Relaxed structures: Si0.46875Ge0.46875Sn0.0625/Si0.125Ge0.875 on Si0.5Ge0.5(001)

Each layer is strained to the substrate's lattice, and an alloy is one quasirandom cell.

A superlattice of the two layers (Ge61Si32Sn3), relaxed in r2SCAN:
96
Lattice="7.8362 0 0 0 7.8362 0 0 0 33.9471" pbc="T T T"
Si 0.078 0.002 0.636
Ge 3.841 0.035 0.627
Si 0.009 3.922 0.779
Ge 3.913 3.892 0.757
Ge 1.93 0.034 2.095
Si 1.936 3.896 2.146
Si 5.905 3.936 2.149
Sn 5.9 7.818 2.154
Si 1.944 1.965 3.512
Ge 1.951 5.88 3.511
Ge 5.894 2.08 3.644
Si 5.887 5.755 3.626
Si 3.855 1.97 4.903
Si 0.009 5.869 4.944
Si 3.913 5.866 4.903
Si 0.068 1.967 4.955
Ge 3.919 0 6.295
Si 0.129 3.923 6.26
Ge 3.783 3.921 6.267
Si 0.004 7.835 6.297
Ge 5.911 0.03 7.743
Si 1.924 3.949 7.724
Sn 5.902 3.891 7.729
Ge 1.929 7.805 7.732
Ge 1.941 2.007 9.111
Si 1.941 5.831 9.114
Si 5.894 1.876 9.245
Ge 5.893 5.958 9.245
Ge 0.011 1.969 10.618
Ge 3.909 1.97 10.558
Ge 0.072 5.86 10.617
Ge 3.848 5.858 10.557
Si 0.119 7.834 11.947
Ge 3.791 7.833 11.942
Si 0.002 3.915 12.053
Ge 3.92 3.916 12.055
Si 1.928 3.887 13.423
Si 5.91 3.945 13.442
Sn 5.896 7.798 13.401
Ge 1.926 0.031 13.457
Si 1.945 1.993 14.835
Ge 1.942 5.84 14.829
Ge 5.888 2.056 14.897
Si 5.891 5.767 14.917
Si 0.039 1.955 16.237
Si 3.877 1.981 16.197
Si 3.92 5.847 16.2
Si 7.832 5.872 16.252
Si 0.026 0.003 17.583
Ge 0.022 3.907 17.622
Ge 3.892 3.915 17.599
Ge 3.889 7.832 17.558
Ge 5.896 0.009 18.971
Ge 5.868 3.905 19.017
Si 1.941 7.833 18.974
Ge 1.964 3.916 19.059
Ge 1.985 1.91 20.431
Ge 1.955 5.921 20.418
Ge 5.88 5.886 20.418
Ge 5.849 1.947 20.45
Si 3.913 1.944 21.85
Ge 3.918 5.891 21.85
Ge 0.003 1.948 21.852
Ge 7.835 5.887 21.864
Ge 3.92 0.028 23.267
Ge 7.834 0.007 23.3
Ge 0.004 3.91 23.286
Ge 3.914 3.89 23.254
Ge 1.969 0.01 24.714
Ge 5.867 0.011 24.713
Ge 1.965 3.909 24.719
Ge 5.872 3.908 24.719
Ge 1.962 5.884 26.139
Ge 5.877 5.89 26.142
Ge 5.853 1.948 26.172
Ge 1.985 1.954 26.17
Ge 0.002 1.924 27.588
Si 3.919 1.949 27.572
Ge 0.003 5.916 27.589
Ge 3.918 5.89 27.573
Si 0.026 0.008 29.023
Ge 3.893 0.031 29.007
Ge 3.928 3.891 28.956
Ge 7.827 3.915 28.975
Si 1.937 0.015 30.408
Ge 5.904 0.011 30.412
Ge 1.963 3.908 30.371
Ge 5.875 3.914 30.413
Ge 1.974 1.964 31.82
Ge 1.954 5.879 31.775
Ge 5.886 5.874 31.844
Ge 5.864 1.968 31.867
Si 3.904 1.986 33.231
Ge 3.894 5.858 33.231
Ge 0.016 1.993 33.283
Ge 0.03 5.849 33.271
